Relaxed structures from a DFT study of these cases:
- an O vacancy with added N near the interface of amorphous SiO2 on amorphous InGaZnO4
- an O vacancy near the interface of amorphous SiO2 on amorphous InGaZnO4

They can include metastable forms and reference structures, such as a clean host or a free molecule. Learned potentials proposed many of the starting structures, and made any amorphous part.

A periodic cell (Ga20In20NO149Si35Zn20, charge -1), relaxed in r2SCAN:
245
Lattice="11 0 0 0 11 0 0 0 26.3236" pbc="T T T"
O 4.483 7.118 0.103
O 7.146 1.663 0.172
Zn 9.197 2.1 0.186
O 4.761 2.343 0.216
Si 9.403 10.015 0.171
O 6.499 4.365 0.271
O 7.745 9.877 0.297
O 4.788 10.06 0.35
Zn 0.455 5.682 0.525
O 1.678 7.295 0.615
O 1.978 10.194 0.73
Ga 6.364 0.106 0.758
O 9.9 0.393 0.836
N 2.181 2.45 0.828
O 10.205 8.852 0.984
O 7.016 7.31 1.068
O 9.574 5.857 1.252
In 0.923 0.961 1.449
In 5.66 5.859 1.507
O 9.032 3.174 1.863
Ga 1.022 8.716 1.851
In 8.903 7.586 2.007
Zn 2.546 3.689 2.204
O 0.9 4.814 2.291
O 6.108 10.889 2.531
O 4.011 5.353 2.615
Zn 4.529 9.547 2.634
Ga 10.501 3.686 2.798
O 2.664 8.578 2.852
Zn 7.765 2.436 3.026
O 0.629 10.356 3.037
O 5.929 2.803 3.145
O 0.386 2.126 3.236
O 10.899 7.588 3.167
O 3.553 0.039 3.443
O 6.601 5.513 3.593
O 8.137 8.665 3.58
Zn 3.507 7.038 3.696
O 3.357 3.082 3.85
Ga 5.026 4.277 3.836
Zn 0.656 5.952 3.92
Zn 7.463 10.398 3.853
In 5.064 1.207 4.115
Ga 2.155 10.082 4.084
O 8.494 1.021 4.163
O 5.036 8.268 4.177
O 10.128 4.549 4.453
Zn 6.699 7.374 4.489
In 10.585 0.731 4.58
In 9.806 8.218 4.876
O 2.288 6.203 4.952
Ga 2.538 2.275 5.26
In 8.144 4.919 5.256
O 6.24 10.9 5.346
O 1.653 0.673 5.403
O 8.28 6.916 5.533
O 4.731 4.769 5.593
O 2.389 9.11 5.641
O 7.097 3.208 5.684
O 10.297 9.983 5.708
Zn 5.072 9.322 5.947
O 4.227 1.901 6.022
O 0.039 7.028 6.143
Zn 10.737 3.736 6.247
In 7.864 1.298 6.333
O 10.031 1.927 6.286
Ga 3.051 5.039 6.311
O 1.761 3.612 6.369
Ga 1.779 7.584 6.466
Ga 5.542 3.563 6.824
O 6.131 8.018 7.029
O 9.326 4.846 7.239
In 1.964 10.524 7.241
O 2.887 6.46 7.438
O 4.186 10.149 7.533
Ga 9.999 6.581 7.623
Zn 9.954 9.916 7.619
O 8.076 10.629 7.639
Ga 4.488 0.962 7.724
O 6.099 1.854 7.676
O 6.501 4.949 7.777
Ga 7.443 8.908 7.906
O 3.925 3.955 7.96
O 9.147 8.139 8.122
O 1.495 8.648 8.191
O 2.719 1.269 8.283
Zn 10.337 1.709 8.293
O 0.275 0.035 8.423
Zn 5.646 6.646 8.377
O 8.482 2.28 8.466
Ga 2.348 3.052 8.491
Ga 7.93 4.07 8.599
O 0.524 3.23 8.849
O 0.313 6.132 8.869
Ga 6.859 1.461 9.397
In 2.251 6.986 9.401
O 4.32 7.626 9.507
O 5.043 0.676 9.713
O 6.831 9.051 9.66
In 4.742 9.596 9.733
Ga 10.742 4.63 9.756
Zn 4.84 4.129 9.853
O 8.912 4.931 9.94
Zn 0.907 9.655 9.95
O 6.617 3.293 9.96
O 3.137 3.049 10.286
O 6.246 6.097 10.477
O 3.431 5.585 10.602
O 2.82 10.113 10.733
O 10.305 10.344 10.827
O 7.686 0.715 10.876
In 3.138 1.12 10.944
In 8.353 9.652 10.909
O 1.363 8.016 11.101
Ga 7.897 5.859 11.245
Ga 4.741 6.735 11.337
O 9.765 2.559 11.437
O 0.524 4.966 11.389
Zn 2.362 4.271 11.558
O 8.964 7.3 11.667
Ga 10.562 0.919 11.787
In 7.726 2.693 11.8
O 1.264 1.599 11.952
O 4.743 8.507 12.053
O 5.713 2.512 12.372
In 0.137 6.905 12.36
O 7.614 4.657 12.62
Zn 10.557 3.841 12.679
In 2.684 8.947 12.717
O 7.574 9.485 12.834
O 3.603 1.098 13.036
O 4.565 5.714 13.082
O 9.921 0.072 13.372
O 2.187 6.877 13.403
Si 5.099 1.529 13.539
O 2.446 4.176 13.49
Zn 8.516 7.902 13.545
Ga 5.756 9.192 13.529
O 5.923 0.127 13.671
Zn 7.902 0.238 13.666
O 10.232 5.514 13.679
O 10.406 8.409 13.681
O 1.368 10.186 13.757
In 5.949 4.213 13.912
Si 3.116 5.632 13.903
In 1.895 2.009 13.966
O 8.211 2.112 14.029
Si 10.826 9.91 14.118
O 10.854 2.671 14.185
O 6.662 7.734 14.378
O 4.091 9.196 14.527
O 5.085 2.518 14.79
Si 9.453 2.543 15.007
Si 9.767 5.457 15.225
O 6.374 5.298 15.547
O 3.458 5.676 15.485
O 8.67 6.656 15.45
O 9.095 4.029 15.567
Si 7.016 6.733 15.622
O 10.352 10.041 15.675
O 2.163 2.034 15.935
Si 4.068 9.672 16.092
O 9.686 1.537 16.249
O 0.062 5.679 16.153
O 5.404 10.552 16.312
O 2.765 10.525 16.489
O 7.906 10.71 16.562
Si 9.506 10.986 16.672
O 4.442 3.737 17.015
Si 3.648 5.119 16.997
O 6.652 7.444 17.023
Si 2.51 1.02 17.105
O 4.196 8.442 17.125
Si 6.515 0.157 17.296
O 6.343 1.764 17.393
O 2.16 4.955 17.618
Si 0.624 5.434 17.637
Si 4.999 2.536 17.909
Si 5.274 7.5 17.877
O 3.819 1.43 17.989
O 4.517 6.088 17.968
O 1.294 0.965 18.16
O 9.999 10.695 18.173
O 10.731 4.344 18.42
O 0.506 6.865 18.389
O 6.417 10.548 18.799
Si 10.999 0.641 19.031
O 5.752 8.058 19.326
O 10.133 1.961 19.359
O 5.388 3.14 19.365
O 2.547 7.969 19.657
Si 10.483 3.474 19.758
Si 1.091 7.267 19.825
Si 5.817 9.573 19.937
O 4.265 9.877 20.315
O 3.213 4.18 20.43
O 0.453 10.935 20.393
Si 4.785 3.908 20.635
O 9.273 4.118 20.609
O 0.115 8.331 20.552
O 0.804 3.403 20.689
O 1.243 5.959 20.753
O 5.451 5.37 20.883
Si 3.305 8.711 20.89
Si 1.837 4.523 21.187
Si 0.629 9.659 21.339
O 6.625 9.695 21.32
O 4.058 7.567 21.755
O 2.171 9.435 21.782
O 5.006 3.005 21.954
Si 5.1 6.381 22.1
Si 8.874 3.985 22.172
O 7.624 2.962 22.259
O 6.479 7.096 22.497
O 8.491 5.458 22.726
O 10.805 9.884 22.677
O 6.054 0.826 22.796
Si 6.219 2.424 22.845
O 2.062 4.564 22.78
Si 6.718 10.354 22.819
O 10.164 3.493 23.012
O 8.926 8.071 22.989
O 8.307 10.631 23.029
Si 7.892 6.856 23.215
O 4.494 5.486 23.329
Si 9.434 9.557 23.411
Si 3.115 4.865 23.964
O 6.119 9.47 24.018
O 6.053 2.95 24.359
Si 10.255 3.544 24.649
O 3.256 3.482 24.792
O 7.565 6.8 24.816
O 2.572 6.082 24.907
O 9.769 9.708 24.97
O 8.63 3.504 25.102
O 10.688 5.021 25.21
O 3.046 8.829 25.171
O 3.199 0.697 25.254
O 10.847 2.266 25.38
In 6.227 8.318 25.698
Si 3.236 2.251 25.902
Si 2.936 7.337 25.873
Si 6.166 2.889 25.957
In 8.416 5.307 26.019
Si 3.224 10.245 25.996

A periodic cell (Ga20In20NO149Si35Zn20, charge +2, net moment 1 μB), relaxed in r2SCAN:
245
Lattice="11 0 0 0 11 0 0 0 26.3236" pbc="T T T"
Si 9.364 10.033 0.048
O 4.234 2.779 0.068
O 6.367 4.458 0.094
O 4.28 7.545 0.084
O 9.844 0.524 0.212
O 7.686 9.957 0.153
O 6.794 1.858 0.43
O 1.499 7.626 0.57
Ga 6.344 0.116 0.737
Zn 8.97 2.066 0.683
O 0.956 2.49 0.68
Zn 0.353 5.944 0.711
O 2.575 10.928 0.794
O 9.404 6.005 1.049
O 6.76 7.505 1.044
In 5.353 6.052 1.062
O 9.985 9.075 1.234
In 8.635 7.616 1.991
Ga 0.782 8.692 2.05
O 8.886 3.211 2.207
In 1.851 1.141 2.256
O 0.806 4.847 2.32
O 5.933 10.729 2.46
O 4.28 5.402 2.656
Zn 4.44 9.441 2.752
Ga 10.496 3.644 2.921
O 2.569 8.51 2.915
Zn 2.565 4.421 3.003
O 5.863 2.839 3.101
O 0.692 10.346 3.073
O 10.755 7.516 3.178
O 0.329 2.072 3.377
O 3.42 0 3.462
Zn 7.726 2.472 3.513
O 2.97 2.616 3.509
O 8.017 8.547 3.744
Ga 5.513 4.498 3.805
O 6.934 5.65 3.946
Zn 3.502 7.091 3.923
Zn 7.269 10.289 3.885
In 4.98 1.228 4.062
O 8.454 0.801 4.232
Zn 0.455 5.965 4.185
Ga 2.108 9.941 4.24
O 5.016 8.228 4.276
O 10.149 4.49 4.587
O 2.357 5.721 4.608
In 10.528 0.641 4.679
Zn 6.707 7.395 4.941
In 9.767 8.255 4.908
Ga 2.473 2.191 5.27
O 6.056 10.884 5.302
O 1.643 0.559 5.443
O 4.687 4.586 5.448
O 7.147 3.099 5.52
In 8.214 4.918 5.507
O 2.543 8.977 5.715
O 10.609 9.847 5.788
O 4.189 1.913 5.948
O 8.515 6.939 5.928
O 0.138 6.958 6.044
Zn 4.94 9.316 6.016
O 1.76 3.55 6.326
Ga 3.053 4.975 6.272
In 7.838 1.243 6.398
O 10 1.832 6.35
Zn 10.761 3.617 6.399
Ga 1.691 7.673 6.681
Ga 5.509 3.494 6.759
O 6.152 7.936 6.944
O 9.375 4.751 7.327
O 2.868 6.442 7.315
In 1.923 10.532 7.324
O 8.129 10.44 7.361
Ga 9.916 6.589 7.514
O 6.053 1.833 7.635
O 6.572 4.895 7.588
O 4.132 10.14 7.591
Ga 4.443 0.947 7.731
Zn 9.986 9.861 7.685
O 3.909 3.972 7.899
Ga 7.469 8.812 7.904
O 2.679 1.308 8.19
O 9.187 8.123 8.268
O 1.455 8.662 8.25
Zn 10.264 1.67 8.433
Zn 5.651 6.587 8.391
O 0.247 0.026 8.511
O 8.398 2.213 8.466
Ga 2.311 3.069 8.468
Ga 7.876 4.021 8.65
O 0.327 6.145 8.731
O 0.47 3.258 8.762
In 2.233 6.942 9.424
O 4.282 7.606 9.433
Ga 6.725 1.486 9.451
O 6.802 9.108 9.604
O 4.953 0.697 9.694
Ga 10.706 4.695 9.669
In 4.707 9.579 9.803
O 6.538 3.321 9.926
Zn 4.757 4.093 9.897
O 8.877 4.94 9.919
Zn 0.84 9.667 10.07
O 3.058 3.036 10.244
O 6.235 6.117 10.402
O 3.417 5.549 10.578
O 2.774 10.12 10.732
O 7.593 0.701 10.852
O 10.234 10.37 10.883
In 3.052 1.128 10.995
In 8.291 9.656 10.965
O 1.329 7.997 11.08
Ga 7.872 5.854 11.24
O 0.472 5.001 11.317
Ga 4.73 6.712 11.32
O 9.699 2.538 11.407
Zn 2.279 4.255 11.54
O 8.911 7.309 11.677
Ga 10.508 0.929 11.876
In 7.681 2.617 11.875
O 1.205 1.645 11.969
O 4.735 8.514 11.966
O 5.627 2.514 12.317
In 0.095 6.927 12.377
Zn 10.492 3.869 12.608
O 7.56 4.63 12.578
In 2.658 8.94 12.722
O 7.563 9.492 12.897
O 4.53 5.718 13.037
O 3.529 1.104 13.053
O 9.867 0.077 13.446
O 2.158 6.878 13.361
Si 5.042 1.526 13.505
O 2.411 4.176 13.458
Ga 5.729 9.19 13.486
O 5.878 0.135 13.602
Zn 8.485 7.89 13.576
O 10.233 5.518 13.679
O 10.379 8.418 13.712
O 1.331 10.201 13.698
Zn 7.848 0.177 13.94
In 5.9 4.206 13.894
Si 3.08 5.634 13.87
In 1.842 2.047 14.013
O 8.156 2.106 14.032
O 10.793 2.71 14.119
Si 10.814 9.917 14.145
O 6.554 7.688 14.317
O 4.048 9.206 14.435
O 5.037 2.512 14.757
Si 9.414 2.583 14.975
Si 9.712 5.474 15.214
O 3.41 5.67 15.446
O 8.599 6.675 15.368
O 9.017 4.055 15.523
O 6.33 5.265 15.526
Si 6.939 6.713 15.569
O 10.429 10.083 15.727
O 1.968 2.001 16
Si 4.033 9.676 16.008
O 9.713 1.612 16.228
O 10.935 5.683 16.225
O 5.392 10.535 16.204
O 7.911 10.815 16.27
O 2.738 10.528 16.404
Si 9.513 0.062 16.623
O 4.397 3.734 16.978
Si 3.57 5.096 16.959
O 6.595 7.412 16.974
O 4.16 8.432 17.005
Si 6.53 0.181 17.122
Si 2.427 0.965 17.118
O 6.289 1.767 17.296
O 2.073 4.833 17.534
Si 0.595 5.474 17.673
Si 4.943 2.514 17.85
Si 5.204 7.497 17.804
O 3.764 1.411 17.941
O 4.395 6.11 17.924
O 1.281 0.757 18.246
O 9.817 10.825 18.178
O 0.719 6.979 18.277
O 10.655 4.546 18.636
O 6.626 10.513 18.588
Si 10.931 0.591 19.089
O 5.721 8.11 19.222
O 5.338 3.094 19.314
O 10.271 2.023 19.466
O 2.773 8.278 19.491
Si 1.482 7.312 19.648
Si 5.994 9.623 19.769
Si 10.548 3.541 19.9
O 2.034 5.892 20.184
O 4.518 10.129 20.242
O 0.206 10.735 20.427
O 5.232 5.446 20.648
O 0.916 3.56 20.742
Si 4.966 3.843 20.671
O 0.482 8.084 20.667
Si 3.509 8.982 20.762
O 3.4 3.698 21.026
O 9.419 4.009 20.997
Si 2.069 4.592 21.117
O 6.912 9.685 21.092
Si 0.753 9.539 21.354
O 4.311 7.837 21.61
O 2.346 9.667 21.654
O 5.821 3.182 21.866
Si 5.186 6.506 21.865
O 6.744 6.779 22.196
Si 9.225 3.78 22.578
O 1.914 5.228 22.606
Si 6.938 10.22 22.63
O 6.308 0.719 22.745
O 0.015 9.576 22.779
Si 6.575 2.287 22.947
O 8.159 2.614 22.89
O 9.086 7.769 22.942
O 8.514 10.368 23.009
O 4.506 5.786 23.179
Si 7.953 6.672 23.224
O 8.629 5.161 23.288
O 10.621 3.421 23.369
Si 9.591 9.244 23.415
O 6.217 9.203 23.642
Si 3.041 5.373 23.73
O 3.175 3.845 24.323
O 6.01 2.751 24.416
O 3.19 1.004 24.791
O 2.585 6.498 24.799
O 7.424 6.773 24.784
Si 10.874 3.723 24.945
O 9.753 9.239 25.022
O 2.807 9.242 25.14
Si 3.038 2.554 25.255
O 0.198 5.231 25.283
In 6.248 8.507 25.528
O 9.425 3.393 25.657
N 1.283 2.764 25.751
In 8.377 5.206 25.825
Si 2.746 7.75 25.807
Si 3.362 10.658 25.757
Si 5.841 2.951 25.996
O 4.978 10.389 26.047

A periodic cell (Ga20In20NO149Si35Zn20, charge +3), relaxed in HSE06:
245
Lattice="11 0 0 0 11 0 0 0 26.3236" pbc="T T T"
Si 9.337 10.06 0.024
O 9.728 0.583 0.115
O 4.204 2.751 0.054
O 6.28 4.454 0.119
O 4.313 7.591 0.109
O 7.659 9.905 0.19
O 6.765 1.853 0.42
O 0.883 2.384 0.464
Zn 8.887 2.15 0.599
O 1.533 7.607 0.577
O 2.558 0.109 0.747
Ga 6.328 0.101 0.743
Zn 0.424 5.891 0.675
O 9.504 6.099 0.9
O 6.9 7.262 0.891
In 5.291 6.067 1.118
O 10.018 9.146 1.213
In 8.718 7.646 1.941
Ga 0.812 8.663 2.061
O 8.864 3.232 2.178
O 0.814 4.735 2.266
In 1.905 1.07 2.382
O 5.95 10.691 2.46
O 4.274 5.349 2.681
Zn 4.487 9.402 2.838
Ga 10.478 3.602 2.925
O 2.59 8.477 2.93
O 5.844 2.778 3.134
Zn 2.551 4.383 3.056
O 0.736 10.298 3.079
O 10.757 7.482 3.15
O 0.256 1.977 3.258
Zn 7.728 2.455 3.506
O 3.444 10.951 3.504
O 2.92 2.571 3.566
O 8.037 8.52 3.677
Ga 5.508 4.44 3.835
Zn 7.308 10.274 3.891
O 6.926 5.581 3.954
Zn 3.484 7.063 3.976
In 5.009 1.172 4.115
O 8.459 0.8 4.25
Zn 0.441 5.932 4.208
O 5.032 8.158 4.299
Ga 2.114 9.888 4.278
O 10.156 4.448 4.575
O 2.338 5.684 4.623
In 10.529 0.631 4.691
Zn 6.729 7.347 4.927
In 9.757 8.22 4.887
O 6.062 10.808 5.295
O 1.643 0.521 5.447
Ga 2.505 2.143 5.355
O 7.159 3.077 5.53
O 4.671 4.537 5.466
In 8.223 4.886 5.513
O 2.552 8.924 5.736
O 10.6 9.816 5.728
O 8.507 6.909 5.867
O 4.224 1.871 5.962
O 0.133 6.949 6.04
Zn 4.974 9.274 6.066
O 1.764 3.527 6.33
Ga 3.051 4.939 6.306
In 7.875 1.257 6.433
O 10.021 1.815 6.352
Zn 10.774 3.599 6.445
Ga 1.683 7.639 6.711
Ga 5.518 3.478 6.791
O 6.187 7.925 6.982
O 9.383 4.755 7.313
O 2.86 6.411 7.331
O 8.157 10.435 7.334
In 1.948 10.5 7.353
Ga 9.933 6.57 7.523
O 6.58 4.87 7.597
Zn 10.01 9.838 7.638
O 4.132 10.124 7.613
O 6.065 1.811 7.651
Ga 4.457 0.923 7.768
O 3.904 3.936 7.915
Ga 7.487 8.833 7.926
O 2.682 1.304 8.133
O 9.196 8.108 8.219
O 1.459 8.642 8.26
Zn 5.684 6.599 8.43
Zn 10.277 1.645 8.472
O 8.41 2.213 8.469
Ga 2.316 3.037 8.513
O 0.256 10.994 8.499
Ga 7.875 4.009 8.669
O 0.344 6.131 8.731
O 0.476 3.252 8.768
In 2.246 6.94 9.449
Ga 6.711 1.495 9.476
O 4.282 7.612 9.459
O 6.826 9.153 9.618
O 4.949 0.685 9.708
Ga 10.72 4.693 9.684
In 4.716 9.572 9.847
O 6.539 3.322 9.932
Zn 4.75 4.065 9.918
O 8.891 4.935 9.912
Zn 0.84 9.661 10.11
O 3.055 2.996 10.272
O 6.26 6.144 10.41
O 3.442 5.535 10.578
O 2.789 10.125 10.769
O 7.596 0.728 10.86
O 10.235 10.404 10.892
In 8.293 9.714 10.993
In 3.066 1.116 11.087
O 1.337 7.981 11.092
Ga 7.893 5.85 11.243
O 0.486 4.996 11.324
Ga 4.747 6.706 11.333
O 9.712 2.523 11.44
Zn 2.294 4.261 11.554
O 8.935 7.288 11.691
Ga 10.533 0.93 11.935
In 7.701 2.607 11.913
O 1.228 1.638 12.03
O 4.745 8.506 11.986
O 5.649 2.504 12.325
In 0.097 6.923 12.391
Zn 10.505 3.864 12.626
O 7.557 4.62 12.568
In 2.673 8.913 12.758
O 7.57 9.499 12.901
O 4.547 5.715 13.044
O 3.553 1.143 13.118
O 2.178 6.869 13.363
O 9.885 0.055 13.476
Si 5.081 1.542 13.534
O 2.437 4.181 13.471
Ga 5.747 9.193 13.504
O 5.898 0.142 13.625
Zn 8.493 7.888 13.576
O 10.229 5.511 13.677
O 10.385 8.402 13.725
O 1.34 10.154 13.71
In 5.932 4.23 13.909
Si 3.103 5.635 13.883
Zn 7.863 0.171 14.002
O 8.195 2.103 14.048
In 1.868 2.094 14.061
O 10.817 2.709 14.14
Si 10.828 9.891 14.17
O 6.588 7.711 14.351
O 4.074 9.209 14.448
O 5.111 2.54 14.771
Si 9.444 2.579 14.999
Si 9.732 5.474 15.218
O 8.623 6.669 15.384
O 9.055 4.052 15.548
O 6.349 5.289 15.535
O 3.431 5.673 15.454
Si 6.972 6.727 15.596
O 10.432 10.059 15.747
O 1.984 1.992 16.033
Si 4.06 9.678 16.019
O 9.741 1.595 16.237
O 10.979 5.708 16.189
O 5.412 10.543 16.219
O 7.923 10.826 16.294
O 2.764 10.522 16.41
Si 9.53 0.05 16.64
O 4.38 3.735 16.999
Si 3.587 5.116 16.971
O 6.635 7.418 17.004
O 4.195 8.432 17.008
Si 6.541 0.193 17.142
Si 2.45 0.949 17.136
O 6.297 1.777 17.316
O 2.088 4.905 17.555
Si 0.603 5.528 17.652
Si 5.236 7.503 17.813
Si 4.945 2.516 17.859
O 4.432 6.117 17.926
O 3.783 1.401 17.953
O 9.839 10.817 18.192
O 1.315 0.716 18.264
O 0.676 7.034 18.258
O 10.649 4.591 18.585
O 6.627 10.525 18.606
Si 10.948 0.61 19.081
O 5.72 8.125 19.237
O 5.328 3.093 19.326
O 10.304 2.059 19.379
O 2.721 8.334 19.476
Si 1.419 7.386 19.631
Si 10.513 3.575 19.827
Si 5.982 9.639 19.777
O 1.949 5.975 20.205
O 4.504 10.141 20.242
O 0.192 10.825 20.465
Si 4.893 3.859 20.648
O 5.203 5.45 20.63
O 0.424 8.172 20.64
Si 3.473 9.012 20.745
O 0.819 3.652 20.76
O 3.314 3.751 20.936
O 9.309 3.983 20.863
Si 2.002 4.656 21.097
O 6.891 9.714 21.103
Si 0.729 9.602 21.355
O 4.25 7.846 21.584
O 2.323 9.699 21.654
Si 5.152 6.535 21.817
O 5.658 3.183 21.895
O 6.705 6.855 22.113
Si 9.113 3.826 22.441
O 1.901 5.247 22.612
Si 6.911 10.256 22.63
O 6.256 0.74 22.744
O 8.052 2.686 22.828
O 10.993 9.63 22.785
Si 6.486 2.309 22.924
O 9.051 7.834 22.896
O 8.482 10.426 23.017
O 8.623 5.236 23.108
O 4.5 5.806 23.143
Si 7.929 6.714 23.111
O 10.504 3.457 23.265
Si 9.56 9.295 23.393
Si 3.04 5.42 23.71
O 6.198 9.248 23.656
O 3.179 3.892 24.334
O 5.959 2.753 24.419
O 3.154 1.02 24.717
O 7.375 6.768 24.663
Si 10.745 3.759 24.81
O 2.642 6.568 24.777
O 9.706 9.253 25.005
Si 3.099 2.561 25.177
O 2.783 9.289 25.196
O 0.594 4.974 25.319
In 6.272 8.477 25.492
O 9.339 3.588 25.606
N 1.185 2.691 25.664
Si 2.774 7.785 25.82
Si 3.357 10.711 25.755
In 8.171 5.348 25.932
Si 5.811 2.943 25.994
O 4.955 10.435 26.039

A periodic cell (Ga20In20NO149Si35Zn20, charge +3), relaxed in HSE06:
245
Lattice="11 0 0 0 11 0 0 0 26.3236" pbc="T T T"
Si 9.364 10.049 0.012
O 9.742 0.575 0.098
N 1.661 2.383 0.123
O 4.321 7.516 0.053
O 4.354 2.626 0.182
O 6.284 4.431 0.184
O 7.69 9.857 0.208
O 6.869 1.802 0.413
Zn 8.921 2.154 0.583
Zn 0.422 5.906 0.617
O 1.55 7.601 0.568
Ga 6.372 0.069 0.748
O 2.538 10.978 0.724
O 6.924 7.199 0.889
O 9.524 6.108 0.983
In 5.271 6.046 1.133
O 10.059 9.148 1.2
In 8.746 7.685 1.97
O 8.88 3.277 2.134
Ga 0.845 8.694 2.05
O 0.84 4.761 2.205
In 1.912 1.133 2.287
O 5.973 10.706 2.468
O 4.273 5.375 2.714
Zn 4.491 9.439 2.834
Ga 10.495 3.654 2.88
O 2.616 8.513 2.916
O 5.863 2.81 3.124
Zn 2.547 4.415 3.05
O 0.753 10.342 3.054
O 0.244 2.006 3.169
O 10.787 7.534 3.169
O 3.452 0.007 3.461
Zn 7.75 2.491 3.469
O 2.917 2.604 3.546
O 8.049 8.555 3.686
Ga 5.522 4.462 3.848
Zn 7.326 10.309 3.896
O 6.937 5.61 3.952
Zn 3.489 7.103 3.985
In 5.022 1.204 4.099
O 8.473 0.843 4.223
Zn 0.452 5.977 4.207
O 5.042 8.195 4.303
Ga 2.128 9.952 4.253
O 10.18 4.481 4.544
In 10.55 0.676 4.644
O 2.342 5.718 4.621
Zn 6.738 7.37 4.933
In 9.775 8.259 4.9
Ga 2.521 2.176 5.331
O 6.082 10.851 5.294
O 1.651 0.561 5.428
O 7.17 3.114 5.519
O 4.683 4.568 5.474
In 8.249 4.912 5.497
O 2.538 8.97 5.713
O 10.588 9.877 5.719
O 4.236 1.898 5.947
O 8.524 6.933 5.859
O 0.147 6.985 6.046
Zn 5 9.306 6.058
O 10.037 1.85 6.32
O 1.777 3.554 6.314
Ga 3.058 4.966 6.304
In 7.89 1.288 6.412
Zn 10.794 3.628 6.428
Ga 1.701 7.678 6.707
Ga 5.531 3.506 6.793
O 6.205 7.948 6.975
O 9.406 4.781 7.3
O 2.873 6.443 7.322
In 1.954 10.533 7.334
O 8.152 10.475 7.346
Ga 9.952 6.597 7.524
O 6.078 1.839 7.64
O 6.594 4.893 7.606
Zn 10.011 9.887 7.632
O 4.144 10.143 7.595
Ga 4.476 0.941 7.754
O 3.913 3.963 7.916
Ga 7.501 8.858 7.921
O 2.702 1.325 8.123
O 9.215 8.142 8.205
O 1.486 8.672 8.263
Zn 10.296 1.677 8.449
Zn 5.706 6.616 8.431
O 0.271 0.027 8.488
O 8.429 2.234 8.45
Ga 2.339 3.054 8.517
Ga 7.889 4.024 8.666
O 0.358 6.157 8.737
O 0.5 3.276 8.76
In 2.269 6.954 9.443
Ga 6.735 1.501 9.461
O 4.305 7.622 9.455
O 6.84 9.148 9.618
O 4.973 0.692 9.692
Ga 10.739 4.711 9.68
In 4.732 9.582 9.836
O 6.561 3.325 9.931
Zn 4.774 4.078 9.918
O 8.91 4.944 9.908
Zn 0.867 9.663 10.101
O 3.082 3.002 10.274
O 6.274 6.142 10.416
O 3.459 5.546 10.578
O 7.621 0.728 10.842
O 2.813 10.131 10.763
O 10.258 10.396 10.881
In 8.312 9.71 10.987
In 3.09 1.121 11.085
O 1.366 7.982 11.098
Ga 7.909 5.848 11.246
O 0.505 4.994 11.322
Ga 4.764 6.708 11.341
O 9.731 2.518 11.438
Zn 2.317 4.268 11.554
O 8.951 7.287 11.686
Ga 10.554 0.923 11.923
In 7.719 2.602 11.908
O 1.248 1.634 12.026
O 4.759 8.504 11.994
O 5.671 2.492 12.327
In 0.119 6.916 12.388
Zn 10.528 3.852 12.624
O 7.572 4.615 12.566
In 2.692 8.904 12.762
O 7.584 9.496 12.895
O 3.573 1.137 13.118
O 4.563 5.71 13.052
O 2.195 6.86 13.377
O 9.903 0.046 13.464
Si 5.101 1.537 13.54
O 2.452 4.175 13.471
Ga 5.765 9.187 13.514
O 5.914 0.135 13.637
Zn 8.512 7.886 13.573
O 10.232 5.502 13.664
O 10.404 8.394 13.715
O 1.359 10.149 13.708
In 5.953 4.228 13.913
Si 3.121 5.625 13.894
Zn 7.882 0.166 13.991
O 8.214 2.096 14.047
In 1.888 2.086 14.059
O 10.838 2.698 14.143
Si 10.845 9.884 14.16
O 6.622 7.712 14.362
O 4.091 9.186 14.462
O 5.128 2.541 14.773
Si 9.464 2.566 15.001
Si 9.757 5.463 15.212
O 8.651 6.658 15.399
O 6.372 5.287 15.539
O 3.453 5.643 15.466
O 9.084 4.04 15.554
Si 7 6.723 15.607
O 10.442 10.04 15.735
O 2.029 1.987 16.03
Si 4.077 9.658 16.032
O 9.752 1.569 16.233
O 0.028 5.695 16.154
O 5.428 10.524 16.222
O 7.936 10.793 16.317
O 2.781 10.507 16.418
Si 9.544 0.023 16.639
O 4.406 3.716 17.031
Si 3.614 5.097 16.987
O 6.656 7.413 17.015
O 4.213 8.42 17.034
Si 2.478 0.94 17.137
Si 6.552 0.164 17.159
O 6.324 1.751 17.323
O 2.115 4.91 17.582
Si 0.623 5.521 17.631
Si 5.259 7.486 17.829
Si 4.978 2.49 17.878
O 4.465 6.095 17.939
O 3.811 1.377 17.964
O 0.668 7.021 18.249
O 9.875 10.776 18.185
O 1.332 0.723 18.255
O 10.652 4.578 18.535
O 6.598 10.497 18.626
Si 10.96 0.614 19.061
O 10.27 2.052 19.299
O 5.733 8.086 19.266
O 5.382 3.047 19.352
O 2.704 8.264 19.509
Si 1.353 7.384 19.648
Si 10.46 3.562 19.766
Si 5.97 9.604 19.804
O 1.776 5.989 20.33
O 4.487 10.067 20.288
O 0.214 10.893 20.477
Si 4.804 3.794 20.633
O 0.346 8.242 20.581
O 3.202 3.725 20.684
O 9.212 3.974 20.742
O 5.165 5.372 20.705
O 0.707 3.622 20.776
Si 3.446 8.942 20.783
Si 1.923 4.595 21.085
O 6.888 9.713 21.124
Si 0.702 9.633 21.342
O 4.182 7.761 21.641
O 2.293 9.656 21.667
Si 5.097 6.461 21.885
O 5.35 3.067 21.968
O 6.639 6.841 22.151
Si 8.989 3.829 22.315
O 7.872 2.739 22.654
O 1.945 5.007 22.657
Si 6.879 10.246 22.654
O 6.189 0.71 22.79
O 10.953 9.656 22.764
Si 6.352 2.29 22.922
O 9.004 7.861 22.866
O 8.617 5.26 22.995
Si 7.908 6.718 23.096
O 8.443 10.445 23.06
O 10.334 3.392 23.203
O 4.475 5.71 23.222
Si 9.531 9.307 23.385
O 6.173 9.222 23.665
Si 3.021 5.294 23.79
O 5.964 2.756 24.452
O 3.113 3.842 24.591
Si 10.447 3.89 24.703
O 7.396 6.76 24.66
O 3.266 0.971 24.756
O 2.566 6.491 24.784
O 9.715 9.235 24.993
O 2.835 9.221 25.136
O 0.341 5.04 25.214
Si 3.201 2.462 25.367
O 9.089 3.632 25.524
In 6.272 8.447 25.494
Si 3.395 10.627 25.748
Si 2.774 7.731 25.79
O 0.557 2.597 26.011
Si 5.904 2.91 26.037
In 8.108 5.437 26.068
O 4.987 10.342 26.093
